Relaxed structures from a DFT study of SiH2(NEt2)2 adsorbed on bare W(110)

They can include metastable forms and reference structures, such as a clean host or a free molecule. Learned potentials proposed many of the starting structures, and made any amorphous part.

A slab (C8H22N2SiW84), relaxed in r2SCAN+rVV10 with the first 42 atoms held:
117
Lattice="12.9382 0 0 -5.9863 11.47 0 0 0 31" pbc="T T F"
W 3.862 0.273 5
W 11.586 0.819 5
W 6.373 1.365 5
W 1.159 1.912 5
W 8.883 2.458 5
W 3.669 3.004 5
W -1.545 3.55 5
W 6.179 4.096 5
W 0.966 4.643 5
W 8.69 5.189 5
W 3.476 5.735 5
W -1.738 6.281 5
W 5.986 6.827 5
W 0.772 7.374 5
W 8.497 7.92 5
W 3.283 8.466 5
W -1.931 9.012 5
W 5.793 9.558 5
W 0.579 10.104 5
W -4.635 10.651 5
W 3.09 11.197 5
W 0 0 7.235
W 7.724 0.546 7.235
W 2.51 1.092 7.235
W 10.235 1.639 7.235
W 5.021 2.185 7.235
W -0.193 2.731 7.235
W 7.531 3.277 7.235
W 2.317 3.823 7.235
W 10.042 4.37 7.235
W 4.828 4.916 7.235
W -0.386 5.462 7.235
W 7.338 6.008 7.235
W 2.124 6.554 7.235
W -3.09 7.101 7.235
W 4.635 7.647 7.235
W -0.579 8.193 7.235
W 7.145 8.739 7.235
W 1.931 9.285 7.235
W -3.283 9.832 7.235
W 4.441 10.378 7.235
W -0.772 10.924 7.235
W 3.862 0.265 9.479
W 11.587 0.818 9.477
W 6.371 1.363 9.47
W 1.162 1.915 9.474
W 8.882 2.457 9.471
W 3.669 3.007 9.473
W -1.548 3.548 9.471
W 6.179 4.094 9.471
W 0.96 4.642 9.473
W 8.698 5.201 9.481
W 3.475 5.736 9.477
W -1.735 6.29 9.483
W 5.986 6.823 9.471
W 0.788 7.369 9.451
W 8.502 7.928 9.481
W 3.283 8.47 9.473
W -1.938 9.001 9.464
W 5.795 9.553 9.475
W 0.573 10.1 9.477
W -4.646 10.662 9.452
W 3.092 11.198 9.472
W -0.004 0.006 11.619
W 7.728 0.544 11.638
W 2.512 1.119 11.637
W 10.238 1.63 11.64
W 5.015 2.188 11.64
W -0.193 2.725 11.639
W 7.525 3.274 11.626
W 2.323 3.826 11.644
W 10.043 4.348 11.646
W 4.823 4.917 11.646
W -0.378 5.438 11.611
W 7.317 6.002 11.633
W 2.133 6.553 11.621
W 4.631 7.643 11.642
W 7.122 8.729 11.616
W 1.95 9.297 11.634
W 4.442 10.382 11.643
W -0.76 10.948 11.649
W -0.56 8.197 11.671
W -3.29 9.853 11.677
W -3.118 7.051 11.756
H -0.579 8.047 13.479
H -3.479 9.758 13.481
Si -2.039 8.883 13.654
H 9.738 4.572 14.021
N -2.936 7.314 14.072
H -1.185 6.173 14.24
H 8.16 8.296 14.249
H 8.088 6.579 14.572
H 1.156 10.365 14.665
H -2.843 11.345 14.702
C -2.117 6.297 14.797
C 8.685 7.481 14.754
H 4.771 0.407 15.038
C 10.156 4.949 14.971
N -1.508 9.784 15.029
H -2.053 4.217 15.318
C -1.975 11.139 15.333
H -0.08 8.332 15.463
H 9.32 4.97 15.672
C 0.863 10.236 15.711
H -1.849 6.698 15.782
C -0.357 9.331 15.812
H 0.679 11.226 16.132
C 8.764 7.78 16.244
H 1.703 9.794 16.251
H -3.497 8.612 16.436
H 7.77 8.055 16.601
H 9.099 6.922 16.83
C -2.348 11.36 16.792
H 3.27 0.91 16.919
H -0.65 9.213 16.864
H -3.134 10.675 17.114
H -1.493 11.235 17.459

A slab (C8H22N2SiW84), relaxed in r2SCAN+rVV10 with the first 42 atoms held:
117
Lattice="12.9382 0 0 -5.9863 11.47 0 0 0 31" pbc="T T F"
W 3.862 0.273 5
W 11.586 0.819 5
W 6.373 1.365 5
W 1.159 1.912 5
W 8.883 2.458 5
W 3.669 3.004 5
W -1.545 3.55 5
W 6.179 4.096 5
W 0.966 4.643 5
W 8.69 5.189 5
W 3.476 5.735 5
W -1.738 6.281 5
W 5.986 6.827 5
W 0.772 7.374 5
W 8.497 7.92 5
W 3.283 8.466 5
W -1.931 9.012 5
W 5.793 9.558 5
W 0.579 10.104 5
W -4.635 10.651 5
W 3.09 11.197 5
W 0 0 7.235
W 7.724 0.546 7.235
W 2.51 1.092 7.235
W 10.235 1.639 7.235
W 5.021 2.185 7.235
W -0.193 2.731 7.235
W 7.531 3.277 7.235
W 2.317 3.823 7.235
W 10.042 4.37 7.235
W 4.828 4.916 7.235
W -0.386 5.462 7.235
W 7.338 6.008 7.235
W 2.124 6.554 7.235
W -3.09 7.101 7.235
W 4.635 7.647 7.235
W -0.579 8.193 7.235
W 7.145 8.739 7.235
W 1.931 9.285 7.235
W -3.283 9.832 7.235
W 4.441 10.378 7.235
W -0.772 10.924 7.235
W 0.985 4.63 9.439
W 8.476 7.933 9.44
W 3.866 0.274 9.473
W 11.584 0.819 9.473
W 6.375 1.364 9.471
W 1.154 1.908 9.473
W 8.892 2.471 9.484
W 3.67 3.003 9.476
W -1.547 3.558 9.485
W 6.18 4.093 9.473
W 8.697 5.192 9.483
W 3.476 5.74 9.473
W -1.738 6.282 9.458
W 5.985 6.822 9.474
W 0.764 7.371 9.484
W 3.283 8.469 9.473
W -1.931 9.005 9.483
W 5.792 9.559 9.476
W 0.572 10.091 9.485
W -4.63 10.655 9.473
W 3.087 11.198 9.472
W 12.935 0.001 11.646
W 7.723 0.547 11.627
W 2.516 1.093 11.647
W 10.243 1.631 11.649
W 5.02 2.185 11.645
W -0.186 2.698 11.624
W 7.52 3.28 11.64
W 2.33 3.815 11.611
W 4.83 4.91 11.645
W -0.356 5.442 11.616
W 7.307 5.994 11.626
W 2.156 6.561 11.621
W -3.125 7.125 11.619
W 4.633 7.65 11.645
W 7.132 8.748 11.608
W -3.285 9.867 11.628
W 4.445 10.377 11.64
W -0.781 10.932 11.642
W 1.942 9.282 11.65
W 10.023 4.335 11.76
W -0.559 8.226 11.763
H -0.332 5.409 13.439
H -3.179 7.173 13.449
Si -1.752 6.292 13.521
N 10.324 4.861 14.24
H 8.425 5.737 14.234
N -0.843 7.702 14.239
H 1.442 9.204 14.166
H 10.041 2.139 14.313
H 0.988 6.692 14.331
H -0.882 3.704 14.418
H -2.567 8.868 14.446
H 8.447 4.055 14.697
H -1.077 9.736 14.715
C 8.97 5.005 14.835
C 0.451 7.433 14.927
C -1.588 8.79 14.924
C -1.793 3.871 14.995
C 1.33 8.655 15.112
C 10.462 2.541 15.243
H 2.325 8.344 15.432
H 11.195 1.822 15.611
H 0.937 9.363 15.843
H 0.252 6.975 15.904
H 9.65 2.606 15.969
H -1.488 4.313 15.953
C 8.927 5.424 16.294
H 9.333 6.427 16.428
C -1.751 8.606 16.426
H 7.887 5.445 16.622
H -2.102 7.603 16.671
H -2.486 9.321 16.798
H 9.468 4.74 16.95
H -0.822 8.772 16.971

A slab (C8H22N2SiW84), relaxed in r2SCAN+rVV10 with the first 42 atoms held:
117
Lattice="12.9382 0 0 -5.9863 11.47 0 0 0 31" pbc="T T F"
W 3.862 0.273 5
W 11.586 0.819 5
W 6.373 1.365 5
W 1.159 1.912 5
W 8.883 2.458 5
W 3.669 3.004 5
W -1.545 3.55 5
W 6.179 4.096 5
W 0.966 4.643 5
W 8.69 5.189 5
W 3.476 5.735 5
W -1.738 6.281 5
W 5.986 6.827 5
W 0.772 7.374 5
W 8.497 7.92 5
W 3.283 8.466 5
W -1.931 9.012 5
W 5.793 9.558 5
W 0.579 10.104 5
W -4.635 10.651 5
W 3.09 11.197 5
W 0 0 7.235
W 7.724 0.546 7.235
W 2.51 1.092 7.235
W 10.235 1.639 7.235
W 5.021 2.185 7.235
W -0.193 2.731 7.235
W 7.531 3.277 7.235
W 2.317 3.823 7.235
W 10.042 4.37 7.235
W 4.828 4.916 7.235
W -0.386 5.462 7.235
W 7.338 6.008 7.235
W 2.124 6.554 7.235
W -3.09 7.101 7.235
W 4.635 7.647 7.235
W -0.579 8.193 7.235
W 7.145 8.739 7.235
W 1.931 9.285 7.235
W -3.283 9.832 7.235
W 4.441 10.378 7.235
W -0.772 10.924 7.235
W 0.757 7.389 9.438
W 3.86 0.273 9.471
W 11.585 0.818 9.471
W 6.369 1.364 9.474
W 1.166 1.924 9.481
W 8.882 2.459 9.475
W 3.673 3.014 9.485
W -1.546 3.547 9.471
W 6.196 4.093 9.457
W 0.965 4.652 9.477
W 8.697 5.194 9.469
W 3.47 5.72 9.475
W -1.736 6.28 9.472
W 5.977 6.82 9.481
W 8.5 7.921 9.471
W 3.281 8.462 9.48
W -1.935 9.018 9.472
W 5.792 9.556 9.474
W 0.582 10.108 9.472
W -4.637 10.652 9.469
W 3.09 11.199 9.473
W 12.93 0.005 11.631
W 7.735 0.542 11.639
W 2.51 1.075 11.644
W 10.232 1.643 11.646
W 5.029 2.162 11.616
W -0.225 2.723 11.629
W 7.536 3.265 11.62
W 10.031 4.37 11.632
W -0.4 5.459 11.627
W 7.386 6.023 11.636
W -3.083 7.114 11.642
W -0.558 8.191 11.615
W 7.157 8.763 11.637
W 1.945 9.288 11.64
W -3.277 9.83 11.634
W 4.442 10.383 11.64
W -0.767 10.913 11.639
W 4.839 4.909 11.711
W 2.099 6.563 11.654
W 4.624 7.681 11.673
W 2.273 3.782 11.757
H 5.744 6.284 12.665
H 4.642 4.688 13.501
Si 3.195 5.569 13.655
H 2.17 1.19 13.953
N 2.367 3.956 14.074
H 4.126 2.84 14.287
H 0.565 4.996 14.25
H 0.408 3.261 14.477
H 2.479 8.069 14.518
C 1.036 4.128 14.725
C 3.17 2.938 14.807
C 2.519 1.577 14.927
N 3.668 6.459 15.054
H 6.339 7.048 15.085
H 4.012 8.534 15.221
H 3.234 0.854 15.32
C 3.186 7.817 15.314
H 1.634 1.579 15.565
H 5.01 4.975 15.616
H 3.39 3.316 15.811
C 4.691 5.958 15.972
C 5.917 6.857 16.076
C 1.074 4.343 16.232
H 1.775 5.135 16.493
H 5.684 7.818 16.535
H 0.079 4.643 16.566
H 6.681 6.373 16.686
H 1.618 7.362 16.741
C 2.506 7.991 16.664
H 1.347 3.441 16.781
H 2.193 9.031 16.782
H 4.263 5.8 16.973
H 3.171 7.751 17.496

A slab (C8H22N2SiW84), relaxed in r2SCAN+rVV10 with the first 42 atoms held:
117
Lattice="12.9382 0 0 -5.9863 11.47 0 0 0 31" pbc="T T F"
W 3.862 0.273 5
W 11.586 0.819 5
W 6.373 1.365 5
W 1.159 1.912 5
W 8.883 2.458 5
W 3.669 3.004 5
W -1.545 3.55 5
W 6.179 4.096 5
W 0.966 4.643 5
W 8.69 5.189 5
W 3.476 5.735 5
W -1.738 6.281 5
W 5.986 6.827 5
W 0.772 7.374 5
W 8.497 7.92 5
W 3.283 8.466 5
W -1.931 9.012 5
W 5.793 9.558 5
W 0.579 10.104 5
W -4.635 10.651 5
W 3.09 11.197 5
W 0 0 7.235
W 7.724 0.546 7.235
W 2.51 1.092 7.235
W 10.235 1.639 7.235
W 5.021 2.185 7.235
W -0.193 2.731 7.235
W 7.531 3.277 7.235
W 2.317 3.823 7.235
W 10.042 4.37 7.235
W 4.828 4.916 7.235
W -0.386 5.462 7.235
W 7.338 6.008 7.235
W 2.124 6.554 7.235
W -3.09 7.101 7.235
W 4.635 7.647 7.235
W -0.579 8.193 7.235
W 7.145 8.739 7.235
W 1.931 9.285 7.235
W -3.283 9.832 7.235
W 4.441 10.378 7.235
W -0.772 10.924 7.235
W -1.755 6.285 9.45
W 3.858 0.275 9.481
W 11.592 0.823 9.471
W 6.372 1.369 9.474
W 1.166 1.925 9.487
W 8.885 2.454 9.473
W 3.667 2.997 9.466
W -1.538 3.556 9.482
W 6.18 4.1 9.473
W 0.97 4.645 9.482
W 8.691 5.178 9.479
W 3.476 5.724 9.467
W 5.989 6.831 9.474
W 0.751 7.374 9.461
W 8.498 7.915 9.478
W 3.278 8.463 9.475
W -1.93 9.013 9.476
W 5.79 9.553 9.468
W 0.58 10.11 9.471
W -4.635 10.646 9.476
W 3.09 11.194 9.47
W 7.724 0.547 11.646
W 10.227 1.629 11.609
W 5.029 2.187 11.62
W 7.546 3.267 11.643
W 10.025 4.358 11.633
W 4.851 4.914 11.604
W -3.107 7.093 11.625
W 4.66 7.647 11.644
W -0.598 8.227 11.619
W 7.137 8.702 11.649
W 1.923 9.314 11.638
W 4.443 10.364 11.639
W -0.764 10.947 11.636
W 6.937 11.408 11.623
W 2.525 1.072 11.668
W -0.187 2.696 11.711
W 2.322 3.824 11.719
W -0.405 5.472 11.679
W 7.345 5.998 11.652
W 2.155 6.604 11.666
W -3.292 9.812 11.659
H -4.282 11.211 12.752
H -0.49 4.98 13.447
H 2.464 6.554 13.477
H -0.885 2.527 13.644
C 1.41 2.759 13.605
Si 1.079 5.605 13.714
H 2.103 1.943 13.874
N 2.038 4.029 13.904
C 0.068 2.461 14.266
H 4.395 2.517 14.283
H 1.411 8.887 14.505
H 0.046 1.449 14.67
H 3.724 4.934 14.714
C 3.071 4.095 14.979
H -0.129 3.191 15.056
C 3.905 2.853 15.203
H -1.273 5.716 15.192
N 0.733 6.291 15.249
H 3.326 2.021 15.608
H 2.666 7.032 15.561
C 1.319 8.7 15.58
H 4.692 3.091 15.92
H 2.554 4.365 15.908
C -0.57 6.167 15.899
C 1.644 7.245 15.887
H 0.301 8.963 15.872
H -0.97 7.165 16.113
H 2.008 9.37 16.101
H -0.179 4.33 16.989
H 1.634 7.076 16.971
C -0.535 5.345 17.182
H -1.534 5.278 17.619
H 0.124 5.79 17.93

A slab (C8H22N2SiW84), relaxed in r2SCAN+rVV10 with the first 42 atoms held:
117
Lattice="12.9382 0 0 -5.9863 11.47 0 0 0 31" pbc="T T F"
W 3.862 0.273 5
W 11.586 0.819 5
W 6.373 1.365 5
W 1.159 1.912 5
W 8.883 2.458 5
W 3.669 3.004 5
W -1.545 3.55 5
W 6.179 4.096 5
W 0.966 4.643 5
W 8.69 5.189 5
W 3.476 5.735 5
W -1.738 6.281 5
W 5.986 6.827 5
W 0.772 7.374 5
W 8.497 7.92 5
W 3.283 8.466 5
W -1.931 9.012 5
W 5.793 9.558 5
W 0.579 10.104 5
W -4.635 10.651 5
W 3.09 11.197 5
W 0 0 7.235
W 7.724 0.546 7.235
W 2.51 1.092 7.235
W 10.235 1.639 7.235
W 5.021 2.185 7.235
W -0.193 2.731 7.235
W 7.531 3.277 7.235
W 2.317 3.823 7.235
W 10.042 4.37 7.235
W 4.828 4.916 7.235
W -0.386 5.462 7.235
W 7.338 6.008 7.235
W 2.124 6.554 7.235
W -3.09 7.101 7.235
W 4.635 7.647 7.235
W -0.579 8.193 7.235
W 7.145 8.739 7.235
W 1.931 9.285 7.235
W -3.283 9.832 7.235
W 4.441 10.378 7.235
W -0.772 10.924 7.235
W 6.202 4.082 9.434
W 0.745 7.392 9.431
W 3.861 0.275 9.473
W 11.591 0.817 9.472
W 6.37 1.363 9.472
W 1.169 1.925 9.487
W 8.886 2.456 9.475
W 3.667 3.016 9.483
W -1.545 3.546 9.472
W 0.967 4.646 9.487
W 8.692 5.192 9.47
W 3.471 5.741 9.463
W -1.74 6.275 9.474
W 5.977 6.824 9.483
W 8.496 7.922 9.473
W 3.282 8.462 9.485
W -1.938 9.019 9.472
W 5.786 9.543 9.49
W 0.583 10.11 9.473
W -4.637 10.652 9.472
W 3.095 11.199 9.473
W 0.003 0 11.633
W 7.739 0.55 11.644
W 2.522 1.089 11.647
W 10.239 1.639 11.645
W 5.031 2.159 11.622
W -0.202 2.733 11.642
W 7.543 3.268 11.608
W 10.045 4.362 11.643
W 4.859 4.894 11.607
W -0.418 5.437 11.636
W 7.363 6.015 11.62
W 2.097 6.597 11.628
W -3.093 7.097 11.637
W -0.573 8.213 11.623
W 7.151 8.734 11.646
W 1.946 9.327 11.636
W -3.275 9.828 11.635
W 4.441 10.391 11.645
W -0.77 10.922 11.643
W 2.302 3.796 11.771
W 4.639 7.675 11.786
H 0.424 6.805 12.692
H 4.849 4.896 13.425
Si 3.426 5.771 13.509
N 4.378 7.161 14.235
H 6.675 8.645 14.174
H 2.382 1.587 14.298
N 2.613 4.311 14.251
H 0.723 5.193 14.282
H 4.368 3.189 14.419
H 6.197 6.141 14.358
H 2.629 8.28 14.424
H 0.736 3.497 14.707
H 4.095 9.199 14.699
C 1.265 4.443 14.86
C 5.659 6.893 14.942
C 3.608 8.241 14.91
C 3.453 3.333 14.998
C 6.541 8.112 15.126
C 2.793 1.988 15.234
H 7.529 7.802 15.472
H 3.538 1.278 15.597
H 6.136 8.834 15.836
H 5.445 6.444 15.92
H 1.977 2.03 15.956
H 3.749 3.772 15.96
C 1.234 4.827 16.329
C 3.441 8.061 16.412
H 1.657 5.819 16.488
H 0.194 4.859 16.659
H 3.109 7.053 16.66
H 2.689 8.763 16.776
H 1.763 4.119 16.968
H 4.364 8.249 16.961

The free adsorbate (C8H22N2Si), relaxed in r2SCAN+rVV10:
33
C8H22N2Si
Si 0.164 -0.039 -1.34
H -0.724 0.617 -2.34
H 1.328 -0.68 -2.018
C -0.486 3.273 0.679
C 0.235 2.634 -0.503
N 0.59 1.241 -0.281
C 1.536 0.973 0.795
C 2.921 1.567 0.569
H -1.375 2.697 0.942
H 0.153 3.332 1.561
H -0.793 4.29 0.429
H -0.412 2.672 -1.382
H 1.122 3.232 -0.752
H 1.135 1.33 1.752
H 1.617 -0.114 0.898
H 2.892 2.658 0.542
H 3.339 1.217 -0.377
H 3.597 1.276 1.375
C -1.525 -1.07 1.773
C -1.78 -1.107 0.271
N -0.576 -1.343 -0.515
C -0.15 -2.73 -0.624
C -0.941 -3.538 -1.647
H -1.068 -1.998 2.121
H -2.459 -0.931 2.323
H -0.853 -0.247 2.02
H -2.531 -1.873 0.039
H -2.219 -0.153 -0.04
H 0.908 -2.745 -0.897
H -0.22 -3.21 0.36
H -2.009 -3.534 -1.42
H -0.809 -3.119 -2.646
H -0.608 -4.578 -1.663

A slab (C8H22N2SiW84), relaxed in rev-vdW-DF2 with the first 42 atoms held:
117
Lattice="12.9809 0 0 -6.0061 11.5079 0 0 0 31.1023" pbc="T T F"
W 3.875 0.274 5.016
W 11.624 0.822 5.016
W 6.394 1.369 5.016
W 1.163 1.918 5.016
W 8.912 2.466 5.016
W 3.681 3.014 5.016
W -1.55 3.562 5.016
W 6.199 4.109 5.016
W 0.969 4.658 5.016
W 8.719 5.206 5.016
W 3.487 5.754 5.016
W -1.744 6.302 5.016
W 6.006 6.849 5.016
W 0.774 7.398 5.016
W 8.525 7.946 5.016
W 3.294 8.494 5.016
W -1.937 9.042 5.016
W 5.812 9.589 5.016
W 0.581 10.137 5.016
W -4.65 10.686 5.016
W 3.1 11.234 5.016
W 0 0 7.259
W 7.75 0.548 7.259
W 2.518 1.096 7.259
W 10.269 1.644 7.259
W 5.038 2.192 7.259
W -0.194 2.74 7.259
W 7.556 3.288 7.259
W 2.325 3.836 7.259
W 10.075 4.384 7.259
W 4.844 4.932 7.259
W -0.387 5.48 7.259
W 7.362 6.028 7.259
W 2.131 6.576 7.259
W -3.1 7.124 7.259
W 4.65 7.672 7.259
W -0.581 8.22 7.259
W 7.169 8.768 7.259
W 1.937 9.316 7.259
W -3.294 9.864 7.259
W 4.456 10.412 7.259
W -0.775 10.96 7.259
W 3.874 0.266 9.509
W 11.626 0.821 9.506
W 6.392 1.367 9.501
W 1.165 1.921 9.502
W 8.91 2.465 9.5
W 3.682 3.016 9.502
W -1.553 3.56 9.5
W 6.2 4.107 9.501
W 0.964 4.658 9.503
W 8.728 5.22 9.511
W 3.487 5.755 9.506
W -1.741 6.312 9.515
W 6.007 6.846 9.5
W 0.79 7.393 9.48
W 8.531 7.954 9.513
W 3.294 8.498 9.502
W -1.944 9.03 9.495
W 5.814 9.584 9.504
W 0.575 10.133 9.507
W -4.661 10.697 9.48
W 3.101 11.235 9.501
W -0.375 5.455 11.647
W 12.976 0.007 11.656
W 7.756 0.545 11.674
W 2.518 1.122 11.669
W 10.273 1.635 11.676
W 5.031 2.196 11.676
W -0.193 2.734 11.674
W 7.551 3.285 11.662
W 2.33 3.84 11.679
W 10.078 4.361 11.677
W 4.838 4.933 11.681
W 7.34 6.023 11.668
W 2.141 6.574 11.658
W 4.646 7.668 11.676
W -0.56 8.223 11.706
W 7.143 8.761 11.652
W 1.958 9.325 11.668
W -3.303 9.887 11.71
W 4.458 10.415 11.678
W -0.76 10.986 11.68
W -3.129 7.069 11.792
H -0.572 8.087 13.532
H -3.494 9.799 13.528
Si -2.038 8.93 13.699
H 9.825 4.569 14.09
N -2.94 7.35 14.121
H -1.179 6.206 14.28
H 8.188 8.334 14.281
H 8.117 6.607 14.614
H 1.168 10.521 14.712
H -2.865 11.401 14.713
C 8.716 7.517 14.799
C -2.113 6.336 14.851
C 10.209 4.983 15.047
H 4.757 0.458 15.107
N -1.496 9.861 15.066
H -2.036 4.265 15.437
C -2.006 11.204 15.375
H -0.023 8.436 15.487
H 9.35 5.011 15.733
H -1.831 6.75 15.837
C -0.33 9.43 15.849
C 0.87 10.372 15.763
H 0.659 11.358 16.2
C 8.782 7.823 16.293
H 1.725 9.94 16.305
H -3.531 8.672 16.491
H 7.774 8.088 16.643
C -2.431 11.406 16.828
H 9.125 6.967 16.889
H -0.622 9.291 16.908
H 3.2 0.924 16.955
H -3.235 10.713 17.116
H -1.594 11.271 17.529

A slab (C8H22N2SiW84), relaxed in vdW-DF2 with the first 42 atoms held:
117
Lattice="13.2824 0 0 -6.1456 11.7751 0 0 0 31.8246" pbc="T T F"
W 3.965 0.28 5.133
W 11.894 0.841 5.133
W 6.543 1.401 5.133
W 1.19 1.963 5.133
W 9.119 2.523 5.133
W 3.767 3.084 5.133
W -1.586 3.644 5.133
W 6.343 4.205 5.133
W 0.992 4.766 5.133
W 8.921 5.327 5.133
W 3.568 5.888 5.133
W -1.784 6.448 5.133
W 6.145 7.009 5.133
W 0.792 7.57 5.133
W 8.723 8.131 5.133
W 3.37 8.691 5.133
W -1.982 9.252 5.133
W 5.947 9.812 5.133
W 0.594 10.373 5.133
W -4.758 10.934 5.133
W 3.172 11.495 5.133
W 0 0 7.427
W 7.929 0.56 7.427
W 2.577 1.121 7.427
W 10.507 1.683 7.427
W 5.155 2.243 7.427
W -0.198 2.804 7.427
W 7.731 3.364 7.427
W 2.379 3.925 7.427
W 10.309 4.486 7.427
W 4.956 5.047 7.427
W -0.396 5.607 7.427
W 7.533 6.168 7.427
W 2.181 6.728 7.427
W -3.172 7.29 7.427
W 4.758 7.85 7.427
W -0.594 8.411 7.427
W 7.335 8.972 7.427
W 1.982 9.532 7.427
W -3.37 10.094 7.427
W 4.559 10.654 7.427
W -0.792 11.215 7.427
W 3.962 0.271 9.732
W 11.896 0.84 9.73
W 6.541 1.401 9.722
W 1.192 1.965 9.726
W 9.117 2.522 9.723
W 3.768 3.087 9.726
W -1.589 3.643 9.722
W 6.344 4.203 9.724
W 0.986 4.767 9.726
W 8.931 5.342 9.733
W 3.567 5.889 9.73
W -1.782 6.463 9.745
W 6.145 7.005 9.723
W 0.805 7.567 9.707
W 8.733 8.14 9.744
W 3.37 8.695 9.726
W -1.989 9.239 9.731
W 5.949 9.807 9.727
W 0.588 10.366 9.73
W -4.767 10.944 9.706
W 3.173 11.496 9.725
W 13.276 0.006 11.932
W 7.937 0.559 11.947
W 2.574 1.145 11.94
W 5.149 2.25 11.949
W -0.198 2.797 11.948
W 7.728 3.361 11.938
W 10.313 4.462 11.942
W -0.382 5.584 11.92
W 7.51 6.162 11.941
W 2.188 6.726 11.935
W 4.752 7.846 11.949
W 7.308 8.969 11.922
W 1.999 9.539 11.939
W -0.772 11.252 11.941
W 10.513 1.673 11.954
W 2.385 3.93 11.953
W 4.948 5.049 11.957
W -0.579 8.421 12.006
W -3.372 10.116 12.007
W 4.561 10.659 11.952
W -3.212 7.219 12.077
H -0.642 8.319 13.863
H -3.506 10.028 13.86
Si -2.086 9.149 14.072
N -2.994 7.58 14.54
H 10.101 4.753 14.631
H -1.239 6.411 14.738
H 8.415 8.554 14.685
H 8.361 6.851 15.072
H 1.201 10.723 15.129
H -2.891 11.662 15.097
C 8.943 7.765 15.221
C -2.156 6.567 15.306
N -1.524 10.104 15.431
H 4.868 0.444 15.472
C 10.459 5.208 15.56
C -2.033 11.469 15.742
H -0.055 8.674 15.894
H -2.086 4.529 15.995
H 9.611 5.271 16.243
C -0.353 9.665 16.24
C 0.873 10.598 16.163
H -1.867 7.007 16.268
H 0.665 11.587 16.577
C 8.989 8.122 16.719
H 1.698 10.164 16.734
H -3.669 8.996 16.899
H 7.974 8.351 17.051
C -2.454 11.69 17.207
H 3.321 0.937 17.319
H 9.361 7.302 17.336
H -0.657 9.547 17.289
H -3.253 11.007 17.503
H -1.621 11.563 17.901

A slab (C8H22N2SiW84), relaxed in rev-vdW-DF2 with the first 42 atoms held:
117
Lattice="12.9809 0 0 -6.0061 11.5079 0 0 0 31.1023" pbc="T T F"
W 3.875 0.274 5.016
W 11.624 0.822 5.016
W 6.394 1.369 5.016
W 1.163 1.918 5.016
W 8.912 2.466 5.016
W 3.681 3.014 5.016
W -1.55 3.562 5.016
W 6.199 4.109 5.016
W 0.969 4.658 5.016
W 8.719 5.206 5.016
W 3.487 5.754 5.016
W -1.744 6.302 5.016
W 6.006 6.849 5.016
W 0.774 7.398 5.016
W 8.525 7.946 5.016
W 3.294 8.494 5.016
W -1.937 9.042 5.016
W 5.812 9.589 5.016
W 0.581 10.137 5.016
W -4.65 10.686 5.016
W 3.1 11.234 5.016
W 0 0 7.259
W 7.75 0.548 7.259
W 2.518 1.096 7.259
W 10.269 1.644 7.259
W 5.038 2.192 7.259
W -0.194 2.74 7.259
W 7.556 3.288 7.259
W 2.325 3.836 7.259
W 10.075 4.384 7.259
W 4.844 4.932 7.259
W -0.387 5.48 7.259
W 7.362 6.028 7.259
W 2.131 6.576 7.259
W -3.1 7.124 7.259
W 4.65 7.672 7.259
W -0.581 8.22 7.259
W 7.169 8.768 7.259
W 1.937 9.316 7.259
W -3.294 9.864 7.259
W 4.456 10.412 7.259
W -0.775 10.96 7.259
W 3.871 0.276 9.51
W 11.63 0.826 9.501
W 6.393 1.373 9.503
W 1.169 1.934 9.517
W 8.915 2.463 9.502
W 3.678 3.008 9.497
W -1.542 3.567 9.512
W 6.199 4.114 9.503
W 0.975 4.66 9.515
W 8.718 5.195 9.507
W 3.486 5.741 9.499
W -1.761 6.306 9.478
W 6.009 6.854 9.504
W 0.754 7.396 9.492
W 8.526 7.941 9.507
W 3.289 8.49 9.504
W -1.935 9.042 9.505
W 5.808 9.585 9.497
W 0.582 10.143 9.5
W -4.651 10.68 9.503
W 3.101 11.231 9.5
W 10.257 1.637 11.644
W 4.868 4.928 11.643
W 7.746 0.55 11.681
W 2.54 1.071 11.692
W 5.044 2.194 11.658
W -0.188 2.703 11.743
W 7.568 3.277 11.678
W 10.055 4.374 11.668
W -0.411 5.492 11.709
W 7.371 6.015 11.687
W 2.168 6.634 11.698
W -3.116 7.116 11.66
W 4.68 7.672 11.678
W -0.6 8.257 11.656
W 7.163 8.729 11.685
W 1.927 9.345 11.67
W -3.301 9.837 11.693
W 4.456 10.4 11.673
W -0.766 10.985 11.671
W 6.961 11.444 11.658
W 2.323 3.837 11.761
H -4.286 11.253 12.797
H -0.514 5.002 13.488
H 2.464 6.588 13.527
H -0.915 2.563 13.694
C 1.386 2.799 13.664
Si 1.058 5.658 13.757
H 2.08 1.977 13.931
N 2.023 4.071 13.955
C 0.039 2.499 14.327
H 4.385 2.55 14.343
H 1.399 8.988 14.609
H 0.021 1.481 14.738
H 3.715 4.979 14.776
C 3.053 4.136 15.039
H -0.163 3.234 15.121
H -1.341 5.856 15.159
C 3.887 2.887 15.268
N 0.687 6.371 15.286
H 2.643 7.069 15.607
H 3.299 2.05 15.672
C 1.325 8.768 15.688
C -0.644 6.291 15.894
H 4.676 3.124 15.996
H 2.528 4.407 15.973
C 1.62 7.292 15.95
H 0.314 9.053 16.014
H -1.024 7.31 16.09
H 2.047 9.407 16.218
H -0.356 4.436 17.008
H 1.616 7.091 17.037
C -0.683 5.472 17.185
H -1.707 5.443 17.588
H -0.032 5.9 17.961
